Relaxed point defects in Ca3TeSe2 (P-3m1)

Each is one defect in a periodic cell, named by the atoms that it adds and removes. Nearby atoms may have rearranged, and its site needn't be the most stable one. Unless it was free, the lattice is the bulk crystal's, which may come from another functional.

One Se vacancy (Ca27Se17Te9, charge +2), loosely relaxed in r2SCAN+rVV10:
53
Lattice="-12.8294 0 0 -6.4147 -11.1106 0 -6.4147 3.7035 10.5086" pbc="T T T"
Te -17.097 -7.403 0.001
Te -8.556 -7.405 0.001
Te -12.827 -7.338 0.043
Te -14.909 -3.736 0.044
Te -10.746 -3.736 0.045
Te -12.827 -0.006 0.001
Ca -14.965 -8.659 1.889
Ca -10.69 -8.66 1.888
Ca -19.241 -8.64 1.9
Ca -17.123 -4.925 1.888
Ca -8.528 -4.926 1.889
Ca -14.983 -1.221 1.888
Ca -10.672 -1.218 1.89
Ca -6.412 -1.232 1.909
Ca -12.83 -4.937 1.95
Se -14.942 -6.156 3.545
Se -10.714 -6.155 3.543
Se -12.827 -2.498 3.543
Se -19.241 -6.214 3.641
Se -17.101 -2.47 3.565
Se -8.553 -2.47 3.564
Se -6.413 1.24 3.563
Se -14.93 1.257 3.637
Se -10.724 1.258 3.64
Ca -16.941 -7.31 5.133
Ca -8.715 -7.311 5.133
Ca -12.827 -0.191 5.133
Ca -6.412 -3.686 5.244
Ca -8.537 -0.005 5.244
Ca -4.287 -0.005 5.244
Ca -12.827 -7.414 5.25
Ca -14.973 -3.698 5.252
Ca -10.681 -3.697 5.253
Se -15.012 -8.64 6.922
Se -10.644 -8.641 6.923
Se -17.128 -4.98 6.922
Se -8.526 -4.979 6.923
Se -12.827 -4.937 6.906
Se -14.942 -1.193 6.923
Se -10.712 -1.192 6.923
Se -6.412 -1.234 6.935
Ca -14.95 -6.166 8.597
Ca -10.704 -6.165 8.597
Ca -17.101 -2.475 8.587
Ca -12.827 -2.488 8.597
Ca -8.553 -2.472 8.587
Ca -6.415 1.238 8.587
Ca -19.242 -5.954 8.719
Ca -15.144 1.131 8.712
Ca -10.502 1.126 8.717
Te -21.347 -7.425 10.435
Te -17.138 -7.426 10.433
Te -12.826 0.043 10.428

One Se vacancy (Ca27Se17Te9, charge +1, atomic moments summing to 0.2 μB), loosely relaxed in r2SCAN+rVV10:
53
Lattice="-12.8294 0 0 -6.4147 -11.1106 0 -6.4147 3.7035 10.5086" pbc="T T T"
Te -12.828 -7.387 0.008
Te -14.95 -3.711 0.007
Te -10.705 -3.712 0.007
Ca -19.241 -8.64 1.901
Ca -14.966 -8.646 1.898
Ca -10.69 -8.645 1.897
Ca -17.112 -4.932 1.897
Ca -12.828 -4.936 1.923
Ca -8.542 -4.932 1.896
Ca -14.972 -1.229 1.896
Ca -10.683 -1.227 1.896
Ca -6.413 -1.231 1.907
Se -19.241 -6.191 3.604
Se -14.961 -6.169 3.57
Se -10.693 -6.169 3.569
Se -17.102 -2.469 3.568
Se -12.827 -2.472 3.569
Se -8.552 -2.469 3.567
Se -14.948 1.246 3.603
Se -10.706 1.246 3.603
Se -6.412 1.238 3.567
Ca -17.036 -7.365 5.205
Ca -12.827 -7.409 5.247
Ca -8.619 -7.364 5.204
Ca -14.968 -3.701 5.249
Ca -10.686 -3.701 5.248
Ca -6.412 -3.692 5.246
Ca -12.827 -0.082 5.204
Ca -8.543 -0.002 5.246
Ca -4.281 -0.002 5.246
Se -14.982 -8.64 6.924
Se -10.672 -8.64 6.924
Se -17.113 -4.953 6.924
Se -8.541 -4.953 6.924
Se -12.827 -4.937 6.914
Se -14.955 -1.218 6.924
Se -10.699 -1.218 6.924
Se -6.412 -1.234 6.93
Ca -14.956 -6.169 8.595
Ca -10.699 -6.169 8.595
Ca -19.242 -6.087 8.637
Ca -17.103 -2.47 8.594
Ca -12.827 -2.482 8.596
Ca -8.551 -2.469 8.594
Ca -15.036 1.193 8.636
Ca -10.617 1.192 8.637
Ca -6.413 1.235 8.595
Te -21.366 -7.414 10.472
Te -17.118 -7.414 10.472
Te -14.967 -3.703 10.507
Te -10.687 -3.701 10.506
Te -12.827 0.019 10.471
Te -6.414 3.703 10.507

One Te vacancy (Ca27Se18Te8, charge +2), relaxed in r2SCAN+rVV10:
53
Lattice="-12.8294 0 0 -6.4147 -11.1106 0 -6.4147 3.7035 10.5086" pbc="T T T"
Te -8.504 -7.49 -0.001
Te -6.413 -3.705 0
Te -10.736 -3.624 -0.001
Te -4.185 -0.002 -0.001
Ca -14.958 -8.637 1.914
Ca -10.699 -8.636 1.914
Ca -12.829 -4.951 1.914
Ca -17.096 -4.944 1.889
Ca -8.559 -4.943 1.89
Ca -6.414 -1.226 1.892
Ca -19.242 -8.509 2.036
Ca -15.078 -1.301 2.036
Ca -10.576 -1.301 2.038
Se -12.828 -2.436 3.543
Se -14.936 1.216 3.543
Se -10.72 1.217 3.543
Se -14.975 -6.168 3.576
Se -10.681 -6.168 3.577
Se -19.242 -6.144 3.591
Se -17.129 -2.485 3.59
Se -8.527 -2.486 3.592
Se -6.413 1.222 3.576
Ca -12.829 -7.409 5.227
Ca -21.38 -7.409 5.254
Ca -17.105 -7.409 5.253
Ca -19.242 -3.706 5.252
Ca -14.964 -3.706 5.253
Ca -10.692 -3.705 5.253
Ca -17.103 -0.001 5.253
Ca -12.827 -0.001 5.28
Ca -8.552 -0.002 5.253
Se -19.242 -8.632 6.93
Se -17.129 -4.925 6.915
Se -8.526 -4.925 6.915
Se -6.414 -1.267 6.916
Se -14.975 -1.243 6.931
Se -10.68 -1.242 6.931
Se -14.937 -8.627 6.963
Se -10.718 -8.626 6.962
Se -12.828 -4.974 6.964
Ca -15.079 -6.109 8.468
Ca -10.578 -6.108 8.469
Ca -6.413 1.1 8.47
Ca -19.243 -6.184 8.615
Ca -17.096 -2.469 8.618
Ca -12.827 -2.461 8.592
Ca -8.561 -2.468 8.618
Ca -14.956 1.227 8.592
Ca -10.7 1.227 8.592
Te -23.565 -3.786 10.507
Te -19.244 -3.705 10.506
Te -8.505 0.079 10.506
Te -15.057 3.702 10.507

One Te vacancy (Ca27Se18Te8, charge +1, atomic moments summing to 0.2 μB), relaxed in r2SCAN+rVV10:
53
Lattice="-12.8294 0 0 -6.4147 -11.1106 0 -6.4147 3.7035 10.5086" pbc="T T T"
Te -12.829 -7.408 0
Te -14.941 -3.661 -0.001
Te -10.715 -3.662 -0.001
Ca -19.243 -8.622 1.943
Ca -14.962 -8.64 1.913
Ca -10.694 -8.64 1.912
Ca -17.101 -4.939 1.898
Ca -12.828 -4.945 1.913
Ca -8.555 -4.94 1.899
Ca -14.98 -1.245 1.944
Ca -10.675 -1.245 1.945
Ca -6.413 -1.231 1.9
Se -19.242 -6.18 3.569
Se -14.972 -6.171 3.576
Se -10.684 -6.171 3.576
Se -17.1 -2.467 3.569
Se -12.828 -2.453 3.56
Se -8.555 -2.467 3.569
Se -14.95 1.224 3.562
Se -10.706 1.224 3.562
Se -6.413 1.227 3.576
Ca -12.828 -7.41 5.234
Ca -21.379 -7.407 5.254
Ca -17.106 -7.407 5.253
Ca -19.242 -3.706 5.253
Ca -14.966 -3.705 5.253
Ca -10.689 -3.706 5.253
Ca -12.828 -0.001 5.272
Ca -8.55 -0.004 5.252
Ca -4.276 -0.004 5.252
Se -19.242 -8.637 6.931
Se -14.949 -8.634 6.944
Se -10.706 -8.634 6.944
Se -12.828 -4.958 6.946
Se -17.1 -4.944 6.937
Se -8.556 -4.943 6.937
Se -14.972 -1.24 6.931
Se -10.684 -1.24 6.93
Se -6.413 -1.231 6.937
Ca -19.243 -6.178 8.607
Ca -14.981 -6.165 8.562
Ca -10.675 -6.165 8.562
Ca -17.102 -2.471 8.608
Ca -12.828 -2.465 8.594
Ca -8.555 -2.47 8.608
Ca -14.962 1.23 8.594
Ca -10.694 1.23 8.594
Ca -6.413 1.212 8.563
Te -14.941 -3.748 10.507
Te -10.715 -3.748 10.507
Te -12.829 -0.001 10.507
Te -15.017 3.702 10.507
Te -10.64 3.702 10.507

One Ca vacancy (Ca26Se18Te9, charge -2), relaxed in r2SCAN+rVV10:
53
Lattice="-12.8294 0 0 -6.4147 -11.1106 0 -6.4147 3.7035 10.5086" pbc="T T T"
Te -6.412 -3.705 0
Ca -14.978 -8.651 1.906
Ca -10.673 -8.651 1.906
Ca -17.093 -4.944 1.902
Ca -12.826 -4.923 1.906
Ca -8.557 -4.945 1.903
Ca -6.41 -1.225 1.903
Ca -19.24 -8.699 1.992
Ca -14.915 -1.208 1.992
Ca -10.734 -1.208 1.991
Se -17.032 -9.837 3.543
Se -8.619 -9.837 3.543
Se -12.825 -2.553 3.543
Se -19.239 -6.161 3.572
Se -14.97 -6.171 3.581
Se -10.681 -6.171 3.581
Se -17.114 -2.479 3.572
Se -8.536 -2.479 3.572
Se -6.411 1.224 3.582
Ca -12.825 -7.409 5.232
Ca -21.349 -7.461 5.251
Ca -17.131 -7.462 5.251
Ca -19.24 -3.708 5.269
Ca -14.934 -3.655 5.25
Ca -10.717 -3.653 5.25
Ca -17.045 -0.003 5.251
Ca -8.606 -0.003 5.251
Se -14.95 -8.637 6.93
Se -10.7 -8.637 6.93
Se -12.825 -4.955 6.93
Se -17.095 -4.945 6.921
Se -8.556 -4.944 6.921
Se -6.411 -1.23 6.921
Se -19.24 -8.562 6.958
Se -15.033 -1.28 6.959
Se -10.617 -1.28 6.959
Ca -12.825 -2.417 8.511
Ca -14.915 1.203 8.51
Ca -10.735 1.202 8.51
Ca -19.24 -6.193 8.596
Ca -14.972 -6.171 8.599
Ca -10.678 -6.172 8.599
Ca -17.088 -2.465 8.597
Ca -8.563 -2.465 8.597
Ca -6.411 1.221 8.599
Te -19.241 -3.705 10.506
Te -14.933 -3.707 10.505
Te -10.715 -3.706 10.506
Te -17.087 0.024 10.505
Te -8.563 0.024 10.505
Te -19.239 3.7 10.504
Te -14.978 3.674 10.506
Te -10.671 3.673 10.505

One interstitial Te atom (Ca27Se18Te10, charge -2), relaxed in r2SCAN+rVV10:
55
Lattice="-12.8294 0 0 -6.4147 -11.1106 0 -6.4147 3.7035 10.5086" pbc="T T T"
Ca -6.42 -8.431 1.727
Ca -14.854 -8.6 1.866
Ca -10.807 -8.597 1.862
Ca -12.828 -5.022 1.878
Ca -17.082 -4.936 1.909
Ca -8.575 -4.935 1.909
Ca -15.005 -1.258 1.876
Ca -10.655 -1.26 1.884
Ca -6.414 -1.227 1.907
Te -12.833 0.209 3.037
Se -6.414 1.191 3.543
Se -14.965 -6.161 3.552
Se -10.692 -6.16 3.552
Se -19.243 -6.149 3.56
Se -12.824 -2.94 3.645
Se -17.121 -2.491 3.572
Se -8.533 -2.493 3.574
Se -16.529 -9.615 3.699
Se -9.131 -9.605 3.694
Ca -17.056 -7.409 5.235
Ca -12.827 -7.442 5.23
Ca -8.601 -7.407 5.237
Ca -14.956 -3.758 5.234
Ca -10.698 -3.759 5.237
Ca -6.412 -3.722 5.217
Ca -8.478 0.001 5.263
Ca -4.347 0.003 5.26
Ca -12.825 -0.071 5.757
Se -17.129 -4.94 6.91
Se -12.828 -4.946 6.939
Se -8.528 -4.94 6.912
Se -6.413 -1.281 6.924
Se -19.243 -8.608 6.979
Se -14.958 -8.649 6.96
Se -10.698 -8.649 6.962
Se -15.036 -1.289 6.996
Se -10.618 -1.29 6.998
Ca -14.979 -6.182 8.545
Ca -10.68 -6.183 8.549
Ca -19.243 -6.187 8.577
Ca -17.13 -2.48 8.566
Ca -12.828 -2.527 8.618
Ca -8.528 -2.481 8.569
Ca -15.01 1.249 8.622
Ca -10.646 1.249 8.622
Ca -6.414 1.214 8.556
Te -12.831 -7.418 10.181
Te -19.245 -3.701 10.41
Te -21.369 -7.399 10.486
Te -17.118 -7.398 10.485
Te -23.454 -3.684 10.456
Te -15.036 -3.681 10.452
Te -21.37 -0.027 10.485
Te -17.116 -0.027 10.485
Te -12.829 -0.012 10.492

Se in place of one Ca atom (Ca26Se19Te9, charge +2), relaxed in r2SCAN+rVV10:
54
Lattice="-12.8294 0 0 -6.4147 -11.1106 0 -6.4147 3.7035 10.5086" pbc="T T T"
Te -6.422 -3.73 0.02
Te -8.568 0.001 0.013
Te -4.276 0.003 0.015
Te -19.252 -10.939 0.188
Te -17.256 -7.509 0.2
Te -8.419 -7.51 0.2
Se -6.425 -8.645 1.632
Ca -12.838 -4.939 1.931
Ca -6.422 -1.241 1.914
Ca -14.915 -8.67 1.968
Ca -10.762 -8.669 1.968
Ca -17.106 -4.887 1.969
Ca -8.569 -4.887 1.97
Ca -15.024 -1.267 1.966
Ca -10.651 -1.267 1.967
Se -21.345 -9.841 3.497
Se -17.157 -9.844 3.501
Se -19.252 -6.237 3.508
Se -14.97 -6.175 3.588
Se -10.706 -6.175 3.589
Se -17.122 -2.468 3.617
Se -12.839 -2.47 3.585
Se -8.553 -2.469 3.617
Se -6.423 1.214 3.62
Ca -17.129 -7.421 5.232
Ca -8.547 -7.419 5.231
Ca -6.424 -3.729 5.246
Ca -17.09 0.007 5.244
Ca -12.837 0.022 5.226
Ca -8.587 0.008 5.243
Ca -12.839 -7.394 5.269
Ca -14.958 -3.717 5.265
Ca -10.719 -3.716 5.264
Se -14.967 -8.652 6.95
Se -10.707 -8.652 6.948
Se -19.253 -8.646 6.923
Se -17.112 -4.93 6.946
Se -8.564 -4.93 6.946
Se -14.977 -1.245 6.946
Se -10.698 -1.245 6.947
Se -6.424 -1.24 6.887
Se -12.838 -4.943 7
Ca -17.17 -2.435 8.513
Ca -8.508 -2.436 8.516
Ca -6.422 1.156 8.519
Ca -19.253 -6.197 8.606
Ca -15.023 -6.205 8.558
Ca -10.654 -6.204 8.559
Ca -12.837 -2.428 8.563
Ca -14.954 1.238 8.609
Ca -10.721 1.239 8.61
Te -19.252 -3.693 10.488
Te -17.12 -0.008 10.494
Te -8.553 -0.007 10.495

Se in place of one Ca atom (Ca26Se19Te9, charge -4), relaxed in r2SCAN+rVV10:
54
Lattice="-12.8294 0 0 -6.4147 -11.1106 0 -6.4147 3.7035 10.5086" pbc="T T T"
Te -6.412 -3.699 0.022
Te -12.824 -7.405 0.162
Ca -17.104 -4.938 1.843
Ca -8.549 -4.938 1.844
Ca -6.411 -1.23 1.846
Ca -15.033 -8.677 1.878
Ca -10.62 -8.677 1.879
Ca -12.827 -4.861 1.883
Ca -19.241 -8.694 1.981
Ca -14.923 -1.212 1.98
Ca -10.731 -1.211 1.98
Se -17.032 -9.837 3.522
Se -8.621 -9.838 3.522
Se -14.974 -6.168 3.537
Se -10.68 -6.168 3.537
Se -6.412 -6.136 3.519
Se -12.827 -2.546 3.523
Se -8.512 -2.492 3.519
Se -4.313 -2.493 3.52
Se -6.412 1.228 3.537
Ca -21.344 -7.414 5.232
Ca -17.138 -7.414 5.232
Ca -12.827 -7.405 5.199
Ca -14.982 -3.675 5.231
Ca -10.672 -3.675 5.232
Ca -17.09 -0.031 5.232
Ca -8.563 -0.03 5.231
Ca -19.243 -3.709 5.283
Se -12.827 -0.008 6.534
Se -14.948 -8.633 6.884
Se -10.706 -8.634 6.885
Se -12.828 -4.959 6.885
Se -17.095 -4.949 6.934
Se -8.559 -4.95 6.935
Se -6.412 -1.223 6.937
Se -19.24 -8.047 6.962
Se -15.481 -1.535 6.955
Se -10.169 -1.534 6.955
Ca -12.825 -2.215 8.245
Ca -14.745 1.104 8.235
Ca -10.906 1.103 8.238
Ca -14.978 -6.168 8.568
Ca -10.676 -6.168 8.568
Ca -6.413 1.216 8.569
Ca -19.241 -6.038 8.72
Ca -21.259 -2.542 8.713
Ca -17.225 -2.542 8.711
Te -12.826 -7.409 10.483
Te -14.9 -3.703 10.462
Te -10.755 -3.703 10.465
Te -17.067 0.053 10.464
Te -8.584 0.052 10.465
Te -14.998 3.646 10.469
Te -10.657 3.648 10.468

Se in place of one Ca atom (Ca26Se19Te9, charge -1, atomic moments summing to 0.6 μB), relaxed in r2SCAN+rVV10:
54
Lattice="-12.8294 0 0 -6.4147 -11.1106 0 -6.4147 3.7035 10.5086" pbc="T T T"
Te -12.818 -7.43 0.022
Ca -6.415 -1.235 1.84
Ca -15 -8.626 1.881
Ca -10.654 -8.635 1.904
Ca -17.111 -4.916 1.876
Ca -12.829 -4.939 1.872
Ca -8.558 -4.912 1.88
Ca -14.958 -1.167 1.947
Ca -10.706 -1.166 1.944
Ca -19.246 -8.69 1.994
Se -17.028 -9.82 3.53
Se -12.812 -9.83 3.493
Se -8.617 -9.83 3.543
Se -19.249 -6.137 3.546
Se -12.836 -2.525 3.506
Se -4.301 -2.454 3.534
Se -8.538 -2.448 3.533
Se -14.977 -6.141 3.551
Se -10.685 -6.135 3.562
Ca -8.472 0.114 5.117
Ca -21.354 -7.435 5.232
Ca -17.137 -7.431 5.227
Ca -12.829 -7.372 5.213
Ca -14.973 -3.673 5.233
Ca -10.712 -3.666 5.245
Ca -6.422 -3.677 5.241
Ca -4.31 0.071 5.163
Se -12.685 -1.047 6.224
Se -14.943 -8.597 6.895
Se -10.717 -8.608 6.899
Se -19.244 -8.525 6.945
Se -12.837 -4.959 6.916
Se -17.107 -4.919 6.91
Se -8.564 -4.918 6.914
Se -15.274 -1.228 6.906
Se -10.273 -1.182 6.883
Se -6.421 -1.207 6.911
Ca -14.943 1.263 8.495
Ca -10.719 1.282 8.5
Ca -19.245 -6.171 8.576
Ca -14.98 -6.173 8.579
Ca -10.69 -6.174 8.58
Ca -17.163 -2.49 8.641
Ca -12.886 -2.549 8.618
Ca -6.419 1.247 8.579
Ca -21.309 -2.515 8.67
Te -12.828 -0.009 10.421
Te -21.392 -7.41 10.479
Te -17.098 -7.409 10.482
Te -12.833 -7.392 10.497
Te -14.972 -3.707 10.507
Te -10.715 -3.696 10.486
Te -17.099 0.044 10.492
Te -8.565 0.039 10.491

Se in place of one Ca atom (Ca26Se19Te9, charge -3, atomic moments summing to 0.6 μB), relaxed in r2SCAN+rVV10:
54
Lattice="-12.8294 0 0 -6.4147 -11.1106 0 -6.4147 3.7035 10.5086" pbc="T T T"
Te -6.411 -3.703 0.022
Te -12.822 -7.433 0.112
Ca -6.413 -1.222 1.844
Ca -15.021 -8.666 1.883
Ca -10.629 -8.67 1.887
Ca -17.093 -4.925 1.866
Ca -12.828 -4.885 1.857
Ca -8.563 -4.925 1.864
Ca -19.243 -8.694 1.993
Ca -14.927 -1.2 1.96
Ca -10.73 -1.2 1.959
Se -12.826 -9.858 3.523
Se -17.032 -9.831 3.537
Se -8.618 -9.834 3.543
Se -14.967 -6.149 3.547
Se -10.689 -6.149 3.547
Se -6.414 -6.131 3.529
Se -12.829 -2.554 3.474
Se -8.524 -2.469 3.519
Se -4.305 -2.469 3.522
Ca -17.127 -7.402 5.222
Ca -12.828 -7.386 5.209
Ca -8.533 -7.399 5.222
Ca -14.948 -3.624 5.231
Ca -10.711 -3.624 5.231
Ca -8.522 0.02 5.196
Ca -4.3 0.016 5.202
Ca -6.416 -3.681 5.261
Se -12.79 -0.412 6.523
Se -14.958 -8.623 6.889
Se -10.7 -8.623 6.891
Se -19.248 -8.233 6.933
Se -17.099 -4.925 6.915
Se -12.828 -4.942 6.899
Se -8.558 -4.925 6.917
Se -10.169 -1.416 6.949
Se -6.411 -1.218 6.928
Se -15.465 -1.406 6.95
Ca -14.763 1.101 8.293
Ca -10.89 1.101 8.29
Ca -12.831 -2.38 8.458
Ca -14.986 -6.171 8.566
Ca -10.672 -6.17 8.567
Ca -19.243 -6.091 8.647
Ca -6.414 1.225 8.57
Ca -21.263 -2.525 8.706
Ca -17.215 -2.52 8.695
Te -12.829 -7.394 10.477
Te -14.924 -3.705 10.482
Te -10.732 -3.705 10.483
Te -17.064 0.056 10.459
Te -8.592 0.056 10.461
Te -14.987 3.65 10.453
Te -10.668 3.649 10.452

Te in place of one Ca atom (Ca26Se18Te10, charge +2), loosely relaxed in r2SCAN+rVV10:
54
Lattice="-12.8294 0 0 -6.4147 -11.1106 0 -6.4147 3.7035 10.5086" pbc="T T T"
Te -14.985 -11.101 0.014
Te -10.689 -11.1 0.015
Te -6.423 -3.725 0.022
Te -19.251 -11.025 0.102
Te -17.176 -7.452 0.109
Te -8.5 -7.451 0.113
Te -6.428 -8.633 1.768
Ca -14.907 -8.646 1.943
Ca -10.768 -8.647 1.945
Ca -17.091 -4.882 1.947
Ca -12.837 -4.931 1.926
Ca -8.585 -4.88 1.948
Ca -15.015 -1.273 1.944
Ca -10.659 -1.273 1.942
Ca -6.423 -1.233 1.91
Se -21.344 -9.832 3.511
Se -17.157 -9.835 3.513
Se -19.253 -6.235 3.521
Se -14.974 -6.169 3.588
Se -10.702 -6.169 3.588
Se -17.123 -2.461 3.613
Se -12.838 -2.455 3.584
Se -8.552 -2.461 3.613
Se -6.423 1.222 3.616
Ca -17.109 -7.402 5.266
Ca -12.839 -7.39 5.268
Ca -8.568 -7.4 5.265
Ca -14.96 -3.707 5.263
Ca -10.716 -3.706 5.263
Ca -6.425 -3.686 5.27
Ca -12.837 0.008 5.26
Ca -8.561 -0.001 5.267
Ca -4.292 -0.002 5.27
Se -19.253 -8.637 6.923
Se -14.971 -8.65 6.942
Se -10.703 -8.649 6.94
Se -17.119 -4.922 6.936
Se -8.557 -4.923 6.936
Se -14.98 -1.232 6.938
Se -10.696 -1.231 6.94
Se -6.424 -1.232 6.914
Se -12.838 -4.935 6.986
Ca -17.149 -2.441 8.544
Ca -8.528 -2.443 8.548
Ca -19.252 -6.184 8.609
Ca -15.016 -6.193 8.558
Ca -10.66 -6.193 8.559
Ca -12.837 -2.429 8.564
Ca -14.957 1.244 8.613
Ca -10.718 1.245 8.615
Ca -6.422 1.189 8.55
Te -19.248 -3.685 10.487
Te -17.119 -0.003 10.493
Te -8.552 -0.001 10.493

Te in place of one Ca atom (Ca26Se18Te10, charge -4), relaxed in r2SCAN+rVV10:
54
Lattice="-12.8294 0 0 -6.4147 -11.1106 0 -6.4147 3.7035 10.5086" pbc="T T T"
Te -12.828 -7.42 0
Te -10.67 -3.694 0.008
Te -2.161 -3.695 0.008
Ca -15.037 -8.669 1.894
Ca -10.611 -8.668 1.893
Ca -17.174 -5.014 1.9
Ca -8.483 -5.02 1.898
Ca -12.829 -4.931 1.882
Ca -6.414 -1.244 1.936
Ca -14.95 -1.141 1.893
Ca -10.71 -1.14 1.891
Te -19.253 -8.622 2.859
Se -14.96 -6.172 3.544
Se -10.699 -6.172 3.543
Se -12.829 -2.466 3.539
Se -17.099 -2.475 3.565
Se -8.561 -2.472 3.563
Se -6.415 1.237 3.566
Se -6.414 -5.56 3.723
Se -2.661 0.941 3.706
Se -10.181 0.951 3.701
Ca -17.293 -7.508 4.94
Ca -8.371 -7.508 4.945
Ca -12.836 0.239 4.93
Ca -12.83 -7.449 5.224
Ca -14.995 -3.683 5.215
Ca -10.665 -3.684 5.215
Ca -19.245 -3.519 5.405
Ca -17.259 -0.093 5.389
Ca -8.406 -0.088 5.38
Se -12.829 -4.941 6.848
Se -14.973 -8.634 6.913
Se -10.685 -8.633 6.914
Se -17.093 -4.94 6.912
Se -8.566 -4.943 6.912
Se -14.949 -1.24 6.91
Se -10.708 -1.242 6.909
Se -19.244 -8.633 6.953
Se -19.25 -1.222 7.134
Ca -19.243 -6.162 8.53
Ca -14.968 1.225 8.531
Ca -10.69 1.226 8.529
Ca -14.959 -6.174 8.576
Ca -10.702 -6.172 8.581
Ca -17.042 -2.499 8.618
Ca -12.827 -2.497 8.585
Ca -8.622 -2.503 8.621
Ca -6.415 1.306 8.638
Te -12.832 -7.39 10.416
Te -14.978 -3.713 10.405
Te -10.684 -3.713 10.417
Te -12.829 0.019 10.459
Te -14.936 3.685 10.456
Te -10.723 3.685 10.455

Te in place of one Ca atom (Ca26Se18Te10, charge -1, atomic moments summing to 0.6 μB), loosely relaxed in r2SCAN+rVV10:
54
Lattice="-12.8294 0 0 -6.4147 -11.1106 0 -6.4147 3.7035 10.5086" pbc="T T T"
Te -12.827 -7.442 0.038
Ca -6.412 -1.239 1.832
Ca -15.006 -8.634 1.898
Ca -10.647 -8.634 1.898
Ca -12.827 -4.953 1.874
Ca -17.106 -4.916 1.879
Ca -8.547 -4.917 1.879
Ca -14.95 -1.178 1.944
Ca -10.703 -1.177 1.944
Ca -19.241 -8.696 1.998
Se -17.034 -9.832 3.541
Se -12.827 -9.822 3.477
Se -8.62 -9.831 3.541
Se -19.241 -6.142 3.548
Se -12.827 -2.556 3.484
Se -8.524 -2.455 3.525
Se -4.3 -2.455 3.525
Se -14.978 -6.141 3.56
Se -10.675 -6.141 3.559
Ca -8.463 0.098 5.128
Ca -4.362 0.098 5.127
Ca -21.353 -7.433 5.23
Ca -17.13 -7.432 5.229
Ca -12.826 -7.363 5.214
Ca -14.974 -3.67 5.239
Ca -10.678 -3.671 5.239
Ca -6.412 -3.678 5.242
Te -12.828 -0.872 6.158
Se -14.934 -8.598 6.894
Se -10.72 -8.597 6.894
Se -17.101 -4.926 6.915
Se -12.826 -4.946 6.915
Se -8.551 -4.926 6.915
Se -15.434 -1.2 6.89
Se -10.221 -1.202 6.89
Se -6.412 -1.214 6.912
Se -19.242 -8.499 6.962
Ca -14.956 1.264 8.502
Ca -10.698 1.263 8.502
Ca -19.241 -6.162 8.59
Ca -14.97 -6.176 8.577
Ca -10.683 -6.175 8.577
Ca -6.412 1.24 8.578
Ca -12.825 -2.572 8.654
Ca -21.295 -2.511 8.667
Ca -17.187 -2.511 8.667
Te -12.828 -0.01 10.416
Te -21.395 -7.412 10.481
Te -17.089 -7.413 10.482
Te -12.827 -7.392 10.495
Te -14.959 -3.71 10.503
Te -10.692 -3.708 10.505
Te -17.097 0.033 10.497
Te -8.557 0.032 10.497

Te in place of one Ca atom (Ca26Se18Te10, charge -3, atomic moments summing to 0.6 μB), loosely relaxed in r2SCAN+rVV10:
54
Lattice="-12.8294 0 0 -6.4147 -11.1106 0 -6.4147 3.7035 10.5086" pbc="T T T"
Te -10.676 -3.665 0.004
Te -2.152 -3.658 0.01
Ca -14.952 -8.627 1.862
Ca -10.714 -8.617 1.85
Ca -17.141 -4.942 1.885
Ca -12.83 -4.905 1.878
Ca -8.51 -4.949 1.879
Ca -6.407 -1.214 1.924
Ca -14.887 -1.054 1.897
Ca -10.753 -1.075 1.89
Te -19.288 -9.087 2.88
Se -14.961 -6.156 3.543
Se -10.695 -6.153 3.537
Se -12.826 -2.461 3.549
Se -6.41 -5.772 3.627
Se -17.092 -2.452 3.559
Se -8.562 -2.453 3.552
Se -6.424 1.243 3.577
Se -10.141 1.067 3.67
Se -2.739 1.065 3.672
Ca -21.227 -7.525 4.984
Ca -17.264 -7.518 4.988
Ca -12.819 0.07 5.145
Ca -12.825 -7.428 5.227
Ca -14.986 -3.689 5.213
Ca -10.668 -3.69 5.213
Ca -6.415 -3.607 5.301
Ca -17.258 -0.087 5.392
Ca -8.411 -0.078 5.372
Se -14.983 -8.623 6.901
Se -10.675 -8.627 6.909
Se -17.094 -4.948 6.889
Se -12.826 -4.921 6.864
Se -8.562 -4.944 6.892
Se -14.948 -1.237 6.923
Se -10.709 -1.239 6.924
Se -19.241 -8.634 6.954
Se -19.255 -1.282 7.083
Ca -19.242 -6.155 8.531
Ca -14.961 -6.153 8.574
Ca -10.69 -6.151 8.577
Ca -17.031 -2.499 8.629
Ca -12.827 -2.506 8.637
Ca -8.639 -2.497 8.638
Ca -14.975 1.25 8.557
Ca -10.677 1.252 8.556
Ca -6.417 1.264 8.592
Te -12.823 -7.423 10.326
Te -21.354 -7.403 10.462
Te -17.126 -7.401 10.46
Te -19.25 -3.679 10.471
Te -14.959 -3.713 10.487
Te -10.708 -3.716 10.505
Te -12.826 0.038 10.463
